Relaxed crystal structures

Nb4Ge3 (I4/mcm), relaxed in r2SCAN:
{"group": "I4/mcm", "cell": {"a": 6.389, "c": 12.496}, "sites": [["Nb", "16l", 0.168, 0.668, 0.1546], ["Ge", "4a", 0, 0, 0.25], ["Ge", "8h", 0.3579, 0.8579, 0]]}

Nb4Ge3 (P-31m), relaxed in r2SCAN:
{"group": "P-31m", "cell": {"a": 7.892, "c": 10.792}, "sites": [["Nb", "2c", "1/3", "2/3", 0], ["Nb", "2d", "1/3", "2/3", 0.5], ["Nb", "4h", "1/3", "2/3", 0.2494], ["Nb", "6k", 0.2651, 0, 0.1152], ["Nb", "6k", 0.726, 0, 0.3743], ["Ge", "6k", 0.608, 0, 0.1249], ["Ge", "6k", 0.3925, 0, 0.3729], ["Ge", "2e", 0, 0, 0.2427], ["Ge", "1b", 0, 0, 0.5]]}

Nb4Ge3 (Pnma), relaxed in r2SCAN:
{"group": "Pnma", "cell": {"a": 6.794, "b": 20.084, "c": 6.881}, "sites": [["Nb", "8d", 0.3249, 0.1634, 0.0042], ["Nb", "8d", 0.1522, 0.08, 0.3294], ["Nb", "8d", -0.0229, 0.0584, 0.8297], ["Nb", "4c", 0.1506, 0.25, 0.3483], ["Nb", "4c", -0.0058, 0.25, 0.8282], ["Ge", "8d", 0.9528, 0.1636, 0.1224], ["Ge", "8d", 0.1897, 0.1569, 0.6453], ["Ge", "8d", 0.3106, 0.0265, 0.0307]]}

Nb4Ge3 (I222), relaxed in r2SCAN:
{"group": "I222", "cell": {"a": 44.344, "b": 7.889, "c": 5.351}, "sites": [["Nb", "8k", 0.0575, 0.115, 0.2493], ["Nb", "8k", 0.0255, 0.7459, 0.2502], ["Nb", "8k", 0.1344, 0.6287, 0.2759], ["Nb", "8k", 0.1734, 0.2366, 0.2695], ["Nb", "8k", 0.2141, 0.6317, 0.27], ["Nb", "4e", 0.4261, 0, 0], ["Nb", "4f", 0.4258, 0, 0.5], ["Nb", "4e", 0.1235, 0, 0], ["Nb", "4f", 0.123, 0, 0.5], ["Nb", "4e", 0.2243, 0, 0], ["Nb", "4f", 0.2253, 0, 0.5], ["Ge", "8k", 0.0254, 0.4034, 0.2485], ["Ge", "8k", 0.0826, 0.8063, 0.2514], ["Ge", "8k", 0.1131, 0.298, 0.2448], ["Ge", "8k", 0.174, 0.8909, 0.2497], ["Ge", "8k", 0.2331, 0.3043, 0.2448], ["Ge", "2a", 0, 0, 0], ["Ge", "2c", 0, 0, 0.5], ["Ge", "4f", 0.3259, 0, 0.5]]}

Nb4Ge3 (I222), relaxed in r2SCAN:
{"group": "I222", "cell": {"a": 17.333, "b": 7.777, "c": 5.321}, "sites": [["Nb", "8k", 0.1489, 0.1201, 0.2457], ["Nb", "8k", 0.0617, 0.7639, 0.2842], ["Nb", "4e", 0.3119, 0, 0], ["Nb", "4f", 0.3117, 0, 0.5], ["Ge", "8k", 0.0633, 0.4074, 0.2452], ["Ge", "8k", 0.2116, 0.8013, 0.2528], ["Ge", "2a", 0, 0, 0]]}

Nb4Ge3 (P-3m1), relaxed in r2SCAN:
{"group": "P-3m1", "cell": {"a": 8.77, "c": 5.426}, "sites": [["Nb", "3e", 0.5, 0, 0], ["Nb", "3f", 0.5, 0, 0.5], ["Nb", "6i", 0.1424, 0.8576, 0.2645], ["Ge", "6i", 0.7994, 0.2006, 0.2485], ["Ge", "2d", "1/3", "2/3", 0.2511], ["Ge", "1a", 0, 0, 0]]}

Nb4Ge3 (I-43d), relaxed in r2SCAN:
{"group": "I-43d", "cell": {"a": 7.828}, "sites": [["Nb", "16c", 0.0776, 0.0776, 0.0776], ["Ge", "12a", 0.375, 0, 0.25]]}

Nb4Ge3 (P2/m), relaxed in r2SCAN:
{"group": "P2/m", "cell": {"a": 7.891, "b": 13.683, "c": 5.388, "beta": 90.07}, "sites": [["Nb", "2m", 0.2646, 0, 0.2675], ["Nb", "4o", 0.8692, 0.1298, 0.27], ["Nb", "2n", 0.7754, 0.5, 0.2494], ["Nb", "4o", 0.3626, 0.6401, 0.2502], ["Nb", "2i", 0, 0.3303, 0], ["Nb", "2k", 0, 0.3324, 0.5], ["Nb", "2j", 0.5, 0.1637, 0], ["Nb", "2l", 0.5, 0.1651, 0.5], ["Ge", "2m", 0.609, 0, 0.2496], ["Ge", "4o", 0.1933, 0.1919, 0.2463], ["Ge", "2n", 0.1081, 0.5, 0.2482], ["Ge", "4o", 0.699, 0.7005, 0.2499], ["Ge", "1a", 0, 0, 0], ["Ge", "1e", 0.5, 0.5, 0], ["Ge", "1h", 0.5, 0.5, 0.5]]}

Nb4Ge3 (P63/mcm), relaxed in r2SCAN:
{"group": "P6_3/mcm", "cell": {"a": 15.811, "c": 5.374}, "sites": [["Nb", "6g", 0.123, 0, 0.25], ["Nb", "6g", 0.641, 0, 0.25], ["Nb", "12j", 0.4979, 0.1368, 0.25], ["Nb", "4d", "1/3", "2/3", 0], ["Nb", "12i", 0.1649, 0.3298, 0], ["Ge", "6g", 0.8109, 0, 0.25], ["Ge", "6g", 0.2955, 0, 0.25], ["Ge", "12j", 0.5012, 0.8045, 0.25], ["Ge", "6f", 0.5, 0, 0]]}

Nb4Ge3 (C2/c), relaxed in r2SCAN:
{"group": "C2/c", "cell": {"a": 9.531, "b": 44.328, "c": 5.352, "beta": 124.12}, "sites": [["Nb", "8f", 0.1151, 0.0575, 0.1134], ["Nb", "8f", 0.7459, 0.0255, 0.7455], ["Nb", "8f", 0.6284, 0.1344, 0.6548], ["Nb", "8f", 0.2367, 0.1733, 0.2567], ["Nb", "8f", 0.6321, 0.2141, 0.652], ["Nb", "4e", 0, 0.4261, 0.25], ["Nb", "4e", 0, 0.5743, 0.25], ["Nb", "4e", 0, 0.1231, 0.25], ["Nb", "4e", 0, 0.8766, 0.25], ["Nb", "4e", 0, 0.2248, 0.25], ["Nb", "4e", 0, 0.7751, 0.25], ["Ge", "8f", 0.4036, 0.0254, 0.4006], ["Ge", "8f", 0.8063, 0.0826, 0.8088], ["Ge", "8f", 0.2979, 0.1131, 0.2929], ["Ge", "8f", 0.8909, 0.174, 0.8877], ["Ge", "8f", 0.3045, 0.2331, 0.3], ["Ge", "4e", 0, 0.0002, 0.25], ["Ge", "4e", 0, 0.674, 0.25]]}

Nb4Ge3 (Pbam), relaxed in r2SCAN:
{"group": "Pbam", "cell": {"a": 15.788, "b": 5.387, "c": 13.682}, "sites": [["Nb", "4g", 0.1324, 0.2667, 0], ["Nb", "8i", 0.9345, 0.2704, 0.1297], ["Nb", "4h", 0.3877, 0.2497, 0.5], ["Nb", "8i", 0.1813, 0.2497, 0.6402], ["Nb", "4e", 0, 0, 0.3297], ["Nb", "4f", 0, 0.5, 0.3329], ["Nb", "8i", 0.2487, -0.0006, 0.1644], ["Ge", "4g", 0.8045, 0.2486, 0], ["Ge", "8i", 0.0967, 0.2481, 0.1919], ["Ge", "4h", 0.054, 0.2461, 0.5], ["Ge", "8i", 0.3495, 0.2467, 0.7005], ["Ge", "2a", 0, 0, 0], ["Ge", "4h", 0.2503, -0.0025, 0.5]]}

Nb4Ge3 (C2/m), relaxed in r2SCAN:
{"group": "C2/m", "cell": {"a": 13.361, "b": 13.692, "c": 7.888, "beta": 126.23}, "sites": [["Nb", "4g", 0, 0.3327, 0], ["Nb", "4h", 0, 0.1657, 0.5], ["Nb", "4i", 0.1253, 0, 0.4], ["Nb", "4i", 0.3844, 0, 0.1198], ["Nb", "8j", 0.1166, 0.3693, 0.4832], ["Nb", "8j", 0.1241, 0.1397, 0.9888], ["Nb", "8j", 0.2495, 0.3339, 0.2461], ["Ge", "2a", 0, 0, 0], ["Ge", "4i", 0.1274, 0, 0.737], ["Ge", "4i", 0.2536, 0, 0.252], ["Ge", "4i", 0.3758, 0, 0.7692], ["Ge", "8j", 0.1234, 0.3063, 0.8157], ["Ge", "8j", 0.1292, 0.1988, 0.3292]]}
